Relaxed surfaces of CaPt2Al2 (I4/mmm)

Miller indices refer to the conventional cell with roughly a = 4.2 Å, c = 10.8 Å. A slab's termination, or an adsorbate's site, needn't be the most stable one. Unless it was free, the lattice is the bulk crystal's, which may come from another functional.

A (001) slab (12 Al, 6 Ca and 12 Pt atoms), relaxed in r2SCAN with the first 10 atoms held:
30
Lattice="4.1487 0 0 0 8.2973 0 0 0 29.9163" pbc="T T F"
Al 2.074 2.074 12.921
Al 2.074 6.223 12.921
Pt 2.074 0 14.29
Pt 0 2.074 14.29
Pt 2.074 4.149 14.29
Pt 0 6.223 14.29
Al 0 0 15.66
Al 0 4.149 15.66
Ca 2.074 2.074 16.996
Ca 2.074 6.223 16.996
Al 0.001 0.003 7.592
Al 4.148 4.152 7.592
Pt 2.075 0.003 8.923
Pt 0 2.077 8.923
Pt 2.074 4.151 8.923
Pt 0 6.226 8.923
Al 2.074 2.076 10.259
Al 2.074 6.225 10.259
Ca 0 0.001 11.605
Ca 0 4.15 11.605
Al 0 0 18.346
Al 0 4.148 18.346
Pt 0 2.073 19.723
Pt 2.075 4.148 19.719
Pt 0 6.222 19.723
Pt 2.074 8.296 19.719
Al 2.074 2.073 21.137
Al 2.074 6.222 21.137
Ca 0 4.147 22.161
Ca 0 8.296 22.161

A (103) slab (12 Al, 6 Ca and 12 Pt atoms), relaxed in r2SCAN:
30
Lattice="4.1487 0 0 -2.0743 8.2462 0 0 0 29.9912" pbc="T T F"
Pt 2.074 2.061 7.838
Al 0 7.858 7.866
Ca 2.074 5.353 8.311
Al 0 2.923 8.45
Pt 0 0.345 8.893
Pt 0 6.967 10.222
Al 0 4.511 10.599
Ca 2.074 2.077 10.847
Al 2.074 7.83 11.25
Pt 2.074 5.378 11.613
Pt 0 3.776 12.963
Al 0 1.319 13.28
Ca 0 7.123 13.62
Al 2.074 4.657 13.988
Pt 2.074 2.195 14.313
Pt 0 0.628 15.679
Al 2.074 6.412 16.003
Ca 0 3.946 16.372
Al 2.074 1.504 16.711
Pt 0 7.293 17.028
Pt 2.074 5.691 18.378
Al 2.074 3.24 18.741
Ca 0 0.746 19.144
Al 0 6.559 19.393
Pt 0 4.102 19.769
Pt 2.074 2.478 21.098
Al 0 8.146 21.541
Ca 2.074 5.716 21.68
Al 0 3.211 22.125
Pt 0 0.762 22.153

A (104) slab (44 Al, 22 Ca and 44 Pt atoms), relaxed in r2SCAN with the first 40 atoms held:
110
Lattice="8.2973 0 0 0 19.811 0 0 0 27.5123" pbc="T T F"
Al 2.074 15.328 12.042
Al 6.223 15.328 12.042
Pt 2.074 7.908 12.057
Pt 6.223 7.908 12.057
Al 2.074 10.394 12.071
Al 6.223 10.394 12.071
Ca 0 12.861 12.057
Ca 4.149 12.861 12.057
Pt 2.074 17.814 12.057
Pt 6.223 17.814 12.057
Ca 2.074 1.218 13.19
Ca 6.223 1.218 13.19
Al 0 3.685 13.175
Al 4.149 3.685 13.175
Pt 0 6.171 13.19
Pt 4.149 6.171 13.19
Pt 0 16.076 13.19
Pt 4.149 16.076 13.19
Al 0 18.562 13.204
Al 4.149 18.562 13.204
Pt 2.074 4.433 14.323
Pt 6.223 4.433 14.323
Al 2.074 6.919 14.337
Al 6.223 6.919 14.337
Ca 0 9.386 14.323
Ca 4.149 9.386 14.323
Al 2.074 11.853 14.308
Al 6.223 11.853 14.308
Pt 2.074 14.338 14.323
Pt 6.223 14.338 14.323
Al 0 0.21 15.441
Al 4.149 0.21 15.441
Pt 0 2.695 15.456
Pt 4.149 2.695 15.456
Pt 0 12.601 15.456
Pt 4.149 12.601 15.456
Al 0 15.087 15.47
Al 4.149 15.087 15.47
Ca 2.074 17.554 15.456
Ca 6.223 17.554 15.456
Al 2.145 2.695 7.607
Al 6.152 2.696 7.61
Ca 0 0.36 7.846
Pt 2.075 5.128 7.879
Pt 6.222 5.128 7.884
Al 0.001 5.918 8.575
Al 4.147 5.914 8.601
Pt 0.001 3.288 8.652
Al 0.001 10.826 8.716
Al 4.148 10.829 8.717
Pt 4.148 3.336 8.774
Ca 2.076 8.321 8.789
Ca 6.221 8.321 8.788
Pt 0 13.253 9.018
Pt 4.148 13.255 9.03
Al 2.07 14.016 9.746
Al 6.227 14.016 9.743
Pt 2.091 1.501 9.798
Pt 6.207 1.501 9.799
Pt 2.074 11.423 9.827
Pt 6.224 11.422 9.826
Al 2.129 18.841 9.79
Al 6.169 18.84 9.789
Ca 0 16.417 9.907
Ca 4.149 16.382 9.883
Al 0.001 2.219 10.902
Ca 2.067 4.749 10.862
Ca 6.231 4.747 10.858
Al 0 7.185 10.939
Al 4.149 7.186 10.945
Pt 0 19.537 10.905
Al 4.148 2.233 10.967
Pt 0 9.668 10.952
Pt 4.148 9.67 10.951
Pt 4.149 19.584 10.958
Al 6.223 8.371 16.545
Pt 2.074 0.935 16.561
Pt 6.223 0.934 16.562
Al 2.074 3.419 16.574
Al 6.223 3.417 16.568
Al 2.074 8.384 16.61
Pt 6.223 10.83 16.555
Pt 2.074 10.877 16.608
Ca 0.008 5.854 16.651
Ca 4.141 5.856 16.654
Ca 2.074 13.998 17.606
Ca 6.223 14.032 17.629
Pt 4.165 9.103 17.713
Pt 8.281 9.103 17.715
Al 4.203 11.574 17.724
Al 8.242 11.574 17.722
Pt 0 18.991 17.685
Pt 4.148 18.992 17.687
Al 0.004 16.398 17.767
Al 4.144 16.398 17.769
Pt 2.074 17.162 18.495
Pt 6.223 17.16 18.482
Ca 4.151 2.282 18.725
Ca 8.295 2.282 18.723
Pt 6.224 7.268 18.739
Al 2.074 19.588 18.796
Al 6.223 19.586 18.795
Al 2.073 4.685 18.937
Al 6.224 4.69 18.912
Pt 2.074 7.316 18.86
Pt -0.001 5.476 19.634
Pt 4.149 5.475 19.629
Ca 2.075 10.244 19.667
Al 4.219 7.907 19.902
Al 8.227 7.909 19.905

A (105) slab (28 Al, 14 Ca and 28 Pt atoms), relaxed in r2SCAN with the first 28 atoms held:
70
Lattice="8.2973 0 0 -2.0743 11.6981 0 0 0 28.4517" pbc="T T F"
Al 0 6.798 11.572
Al 4.149 6.798 11.572
Pt 0 9.271 11.827
Pt 4.149 9.271 11.827
Pt 2.074 7.432 12.787
Pt 6.223 7.432 12.787
Al 2.074 9.905 13.042
Al 6.223 9.905 13.042
Ca 2.074 0.663 13.266
Ca 6.223 0.663 13.266
Al 0 3.12 13.491
Al 4.149 3.12 13.491
Pt 0 5.593 13.746
Pt 4.149 5.593 13.746
Pt 2.074 3.754 14.706
Pt 6.223 3.754 14.706
Al 2.074 6.226 14.961
Al 6.223 6.226 14.961
Ca 0 8.683 15.185
Ca 4.149 8.683 15.185
Al 2.074 11.14 15.41
Al 6.223 11.14 15.41
Pt 0 1.915 15.665
Pt 4.149 1.915 15.665
Pt 2.074 0.075 16.624
Pt 6.223 0.075 16.624
Al 2.074 2.548 16.88
Al 6.223 2.548 16.88
Al 2.145 2.629 7.837
Al 6.152 2.627 7.831
Ca 0.001 0.283 7.857
Pt 2.075 5.024 8.346
Pt 6.222 5.023 8.326
Pt -0.001 3.12 8.932
Pt 4.15 3.155 9.056
Al -0.006 5.728 9.115
Al 4.154 5.724 9.137
Ca 2.076 8.059 9.516
Ca 6.221 8.094 9.547
Al 0.055 10.502 9.666
Al 4.094 10.504 9.67
Pt 2.09 1.259 9.921
Pt 6.207 1.26 9.918
Pt 2.074 11.134 10.908
Pt 6.224 11.092 10.852
Al 0 1.872 11.086
Al 4.149 1.88 11.154
Ca 2.067 4.384 11.291
Ca 6.23 4.387 11.292
Ca -0.007 4.959 17.16
Ca 4.156 4.962 17.16
Al 2.074 7.466 17.298
Al 6.223 7.475 17.365
Pt 2.075 9.911 17.543
Pt 6.222 9.952 17.6
Pt 0.016 8.086 18.533
Pt 4.133 8.087 18.531
Al 0.055 10.541 18.782
Al 4.093 10.542 18.785
Ca 0.002 1.253 18.905
Ca 4.147 1.287 18.935
Al 2.069 3.623 19.315
Al 6.229 3.619 19.336
Pt 2.073 6.191 19.396
Pt 6.224 6.227 19.52
Pt 0.001 4.323 20.125
Pt 4.148 4.322 20.106
Al 0.071 6.72 20.621
Al 4.078 6.717 20.615
Ca 6.222 9.064 20.595

A (001) slab (24 Al, 12 Ca and 24 Pt atoms), relaxed in r2SCAN with the first 24 atoms held:
60
Lattice="8.2973 0 0 4.1487 8.2973 0 0 0 31.2516" pbc="T T F"
Ca 2.074 2.074 12.921
Ca 6.223 2.074 12.921
Ca 6.223 6.223 12.921
Ca 10.372 6.223 12.921
Al 0 0 14.256
Al 4.149 0 14.256
Al 4.149 4.149 14.256
Al 8.297 4.149 14.256
Pt 2.074 0 15.626
Pt 6.223 0 15.626
Pt 4.149 2.074 15.626
Pt 8.297 2.074 15.626
Pt 2.074 4.149 15.626
Pt 6.223 4.149 15.626
Pt 4.149 6.223 15.626
Pt 8.297 6.223 15.626
Al 2.074 2.074 16.996
Al 6.223 2.074 16.996
Al 6.223 6.223 16.996
Al 10.372 6.223 16.996
Ca 0 0 18.331
Ca 4.149 0 18.331
Ca 4.149 4.149 18.331
Ca 8.297 4.149 18.331
Ca 4.149 8.292 7.851
Ca 8.298 8.292 7.851
Al 2.074 2.199 8.819
Al 6.223 2.199 8.819
Al 6.223 6.092 8.802
Al 10.372 6.092 8.802
Pt 6.223 8.294 10.146
Pt 10.372 8.294 10.146
Pt 4.148 2.078 10.192
Pt 8.297 2.078 10.192
Pt 4.149 6.216 10.181
Pt 8.298 6.216 10.181
Pt 2.074 4.15 10.28
Pt 6.223 4.15 10.28
Al 4.149 8.291 11.539
Al 8.297 8.291 11.539
Al 4.149 4.152 11.589
Al 8.298 4.152 11.589
Al 2.074 2.081 19.712
Al 6.223 2.081 19.712
Al 6.223 6.22 19.663
Al 10.371 6.22 19.663
Pt 4.148 6.222 20.972
Pt 8.297 6.222 20.972
Pt 4.148 2.079 21.106
Pt 8.297 2.079 21.106
Pt 6.223 4.156 21.072
Pt 10.371 4.156 21.072
Pt 6.223 8.294 21.058
Pt 10.372 8.294 21.058
Al 4.148 4.279 22.448
Al 8.297 4.279 22.448
Al 4.148 8.172 22.434
Al 8.297 8.172 22.434
Ca 2.074 2.074 23.401
Ca 6.223 2.074 23.401
